Relaxed structures: Fm-3m Pt(111) on F-43m AlSb(110)

16 cells of Pt(111) on 4 of AlSb(110), with [21-3] along [1-1-2]; the film is strained by +2.9% and −2.6% in the plane and +0.0% along its normal. The learned potential PET-MAD placed the film on the substrate, for up to three pairs of terminations. DFT then relaxed up to 6 Å on each side of the interface, with the rest of the substrate held and the rest of the film rigid, and the same atoms of each slab alone.

The interface (Al44Pt96Sb44), relaxed in r2SCAN+rVV10:
184
Lattice="4.3594 6.1652 0 -13.0783 6.1652 0 0 0 50.4" pbc="T T F"
Sb -2.184 1.735 7.466
Sb -10.903 7.9 7.466
Sb -6.543 7.9 7.466
Sb -2.184 7.9 7.466
Al -0.007 0.486 8.276
Al -8.726 6.652 8.276
Al -4.366 6.652 8.276
Al -0.007 6.652 8.276
Al -2.177 3.056 9.794
Al -10.896 9.221 9.794
Al -6.537 9.221 9.794
Al -2.177 9.221 9.794
Sb -8.717 4.606 9.933
Sb -4.357 4.606 9.933
Sb 0.002 4.606 9.933
Sb -8.717 10.772 9.933
Sb -2.178 1.571 12.047
Sb -10.897 7.736 12.047
Sb -6.538 7.736 12.047
Sb -2.178 7.736 12.047
Al -0.001 0.02 12.092
Al -8.72 6.186 12.092
Al -4.36 6.186 12.092
Al -0.001 6.186 12.092
Al -6.539 3.083 14.249
Al -2.18 3.083 14.249
Al 2.18 3.083 14.249
Sb -8.719 4.624 14.249
Sb -4.359 4.624 14.249
Sb 0 4.624 14.249
Al -6.539 9.248 14.249
Sb -8.719 10.789 14.249
Al 0 0 16.429
Sb -2.18 1.541 16.429
Al -8.719 6.165 16.429
Al -4.359 6.165 16.429
Al 0 6.165 16.429
Sb -10.899 7.706 16.429
Sb -6.539 7.707 16.429
Sb -2.18 7.707 16.429
Al -6.539 3.083 18.609
Al -2.18 3.083 18.609
Al 2.18 3.083 18.609
Sb -8.719 4.624 18.609
Sb -4.359 4.624 18.609
Sb 0 4.624 18.609
Al -6.539 9.248 18.609
Sb -8.719 10.789 18.609
Al 0 0 20.788
Sb -2.18 1.541 20.788
Al -8.719 6.165 20.788
Al -4.359 6.165 20.788
Al 0 6.165 20.788
Sb -10.899 7.706 20.788
Sb -6.539 7.707 20.788
Sb -2.18 7.707 20.788
Al -6.539 3.083 22.968
Al -2.18 3.083 22.968
Al 2.18 3.083 22.968
Sb -8.719 4.624 22.968
Sb -4.359 4.624 22.968
Sb 0 4.624 22.968
Al -6.539 9.248 22.968
Sb -8.719 10.789 22.968
Al -0.018 0.051 25.107
Sb -2.206 1.539 25.14
Al -0.007 6.145 25.148
Al -8.703 6.209 25.122
Sb -10.896 7.713 25.136
Sb -6.487 7.678 25.131
Sb -2.172 7.68 25.105
Al -4.319 6.122 25.164
Al -6.546 3.138 27.184
Al 2.167 3.207 27.202
Al -6.503 9.323 27.202
Sb -4.299 4.54 27.31
Sb -0.078 4.621 27.322
Sb -8.687 4.703 27.304
Sb -8.684 10.845 27.276
Al -2.131 2.942 27.408
Sb -2.245 1.077 29.413
Sb -2.417 7.822 29.402
Al -4.322 5.591 29.739
Al -0.391 5.824 29.701
Sb -6.729 8.291 29.696
Sb -10.993 8.421 29.718
Al -8.075 5.37 29.806
Al -8.584 11.462 29.865
Pt -8.769 7.612 31.137
Pt -6.256 6.111 31.218
Pt -7.074 3.484 31.315
Pt -11.327 6.612 31.439
Pt 0.232 2.91 31.527
Pt -1.662 4.84 31.531
Pt -0.792 7.685 31.518
Pt -10.129 10.02 31.483
Pt -7.47 10.08 31.462
Pt -2.572 2.327 31.636
Pt -4.393 4.159 31.641
Pt 0.962 5.625 31.706
Pt 3.512 6.53 31.663
Pt -3.418 6.802 31.699
Pt -9.235 5.027 31.804
Pt -5.273 8.616 31.77
Pt -9.862 8.176 33.699
Pt -6.056 4.445 33.82
Pt -7.925 6.348 33.79
Pt -9.033 10.919 33.828
Pt 0.522 1.316 33.898
Pt -4.114 2.507 33.922
Pt -1.33 3.268 33.9
Pt 1.372 4 33.903
Pt -3.246 5.187 33.934
Pt -10.755 5.501 33.92
Pt -0.575 5.987 33.936
Pt -5.201 7.047 33.931
Pt -2.447 7.946 33.934
Pt -7.138 8.949 33.903
Pt 2.147 6.738 33.988
Pt -4.369 9.797 33.999
Pt 1.686 2.436 36.121
Pt -9.518 6.68 36.107
Pt -8.714 9.355 36.092
Pt -1.036 1.697 36.179
Pt -5.687 2.857 36.163
Pt -2.956 3.608 36.153
Pt -0.226 4.382 36.165
Pt -7.587 4.784 36.154
Pt 2.493 5.14 36.165
Pt -4.875 5.519 36.157
Pt -12.252 5.895 36.161
Pt -2.149 6.308 36.174
Pt 0.576 7.085 36.183
Pt -6.797 7.434 36.155
Pt -4.058 8.229 36.18
Pt -5.985 10.142 36.185
Pt -2.628 2.047 38.393
Pt 0.096 2.818 38.393
Pt -4.536 3.974 38.393
Pt -1.811 4.745 38.393
Pt -9.168 5.13 38.393
Pt 0.914 5.515 38.393
Pt -6.443 5.901 38.393
Pt 3.638 6.286 38.393
Pt -3.718 6.671 38.393
Pt -11.075 7.057 38.393
Pt -0.994 7.442 38.393
Pt -8.35 7.827 38.393
Pt -5.626 8.598 38.393
Pt -2.901 9.369 38.393
Pt -10.257 9.754 38.393
Pt -7.533 10.525 38.393
Pt 0.455 1.266 40.638
Pt -4.177 2.422 40.638
Pt -1.453 3.192 40.638
Pt 1.272 3.963 40.638
Pt -6.085 4.348 40.638
Pt -3.36 5.119 40.638
Pt -10.716 5.504 40.638
Pt -0.635 5.889 40.638
Pt -7.992 6.275 40.638
Pt 2.089 6.66 40.638
Pt -5.267 7.045 40.638
Pt -2.542 7.816 40.638
Pt -9.899 8.201 40.638
Pt -7.174 8.972 40.638
Pt -4.45 9.743 40.638
Pt -9.082 10.899 40.638
Pt -1.089 1.647 42.923
Pt 1.635 2.418 42.923
Pt -5.721 2.803 42.923
Pt -2.996 3.574 42.923
Pt -0.272 4.344 42.923
Pt -7.628 4.729 42.923
Pt 2.453 5.115 42.923
Pt -4.904 5.5 42.923
Pt -12.26 5.885 42.923
Pt -2.179 6.271 42.923
Pt -9.535 6.656 42.923
Pt 0.546 7.041 42.923
Pt -6.811 7.427 42.923
Pt -4.086 8.197 42.923
Pt -8.718 9.353 42.923
Pt -5.993 10.124 42.923

The strained slab of Fm-3m Pt(111) alone (Pt96), relaxed in r2SCAN+rVV10:
96
Lattice="4.3594 6.1652 0 -13.0783 6.1652 0 0 0 25.6" pbc="T T F"
Pt -2.514 2.138 7.197
Pt 0.211 2.909 7.198
Pt -4.422 4.064 7.197
Pt -1.697 4.835 7.197
Pt -9.053 5.221 7.197
Pt 1.028 5.606 7.198
Pt -6.328 5.991 7.198
Pt 3.753 6.377 7.197
Pt -3.604 6.762 7.198
Pt -10.96 7.147 7.197
Pt -0.879 7.532 7.197
Pt -8.236 7.918 7.197
Pt -5.511 8.689 7.198
Pt -2.786 9.459 7.198
Pt -10.143 9.845 7.197
Pt -7.419 10.615 7.197
Pt 0.547 1.328 9.463
Pt -4.084 2.484 9.463
Pt -1.36 3.255 9.463
Pt 1.365 4.025 9.463
Pt -5.992 4.411 9.463
Pt -3.267 5.181 9.463
Pt -10.624 5.566 9.463
Pt -0.542 5.952 9.463
Pt -7.899 6.337 9.463
Pt 2.182 6.723 9.463
Pt -5.174 7.108 9.463
Pt -2.45 7.879 9.463
Pt -9.807 8.263 9.463
Pt -7.082 9.034 9.463
Pt -4.357 9.805 9.463
Pt -8.989 10.961 9.463
Pt -1.023 1.688 11.691
Pt 1.702 2.458 11.691
Pt -5.655 2.844 11.691
Pt -2.93 3.614 11.691
Pt -0.205 4.385 11.691
Pt -7.562 4.77 11.691
Pt 2.519 5.156 11.691
Pt -4.837 5.541 11.691
Pt -12.194 5.926 11.691
Pt -2.113 6.312 11.691
Pt -9.47 6.696 11.691
Pt 0.612 7.082 11.691
Pt -6.745 7.467 11.691
Pt -4.02 8.238 11.691
Pt -8.652 9.394 11.691
Pt -5.928 10.164 11.691
Pt -2.589 2.063 13.92
Pt 0.136 2.833 13.92
Pt -4.496 3.989 13.92
Pt -1.772 4.76 13.92
Pt -9.128 5.145 13.92
Pt 0.953 5.531 13.92
Pt -6.404 5.916 13.92
Pt 3.678 6.301 13.92
Pt -3.679 6.687 13.92
Pt -11.035 7.072 13.92
Pt -0.954 7.457 13.92
Pt -8.311 7.843 13.92
Pt -5.586 8.613 13.92
Pt -2.861 9.384 13.92
Pt -10.218 9.769 13.92
Pt -7.493 10.54 13.92
Pt 0.494 1.281 16.165
Pt -4.138 2.437 16.165
Pt -1.413 3.208 16.165
Pt 1.311 3.978 16.165
Pt -6.045 4.363 16.165
Pt -3.32 5.134 16.165
Pt -10.677 5.519 16.165
Pt -0.596 5.905 16.165
Pt -7.952 6.29 16.165
Pt 2.129 6.676 16.165
Pt -5.228 7.061 16.165
Pt -2.503 7.832 16.165
Pt -9.86 8.217 16.165
Pt -7.135 8.987 16.165
Pt -4.41 9.758 16.165
Pt -9.042 10.914 16.165
Pt -1.05 1.662 18.45
Pt 1.675 2.433 18.45
Pt -5.682 2.818 18.45
Pt -2.957 3.589 18.45
Pt -0.232 4.359 18.45
Pt -7.589 4.745 18.45
Pt 2.492 5.13 18.45
Pt -4.864 5.515 18.45
Pt -12.221 5.901 18.45
Pt -2.14 6.286 18.45
Pt -9.496 6.671 18.45
Pt 0.585 7.057 18.45
Pt -6.771 7.442 18.45
Pt -4.047 8.213 18.45
Pt -8.679 9.369 18.45
Pt -5.954 10.139 18.45
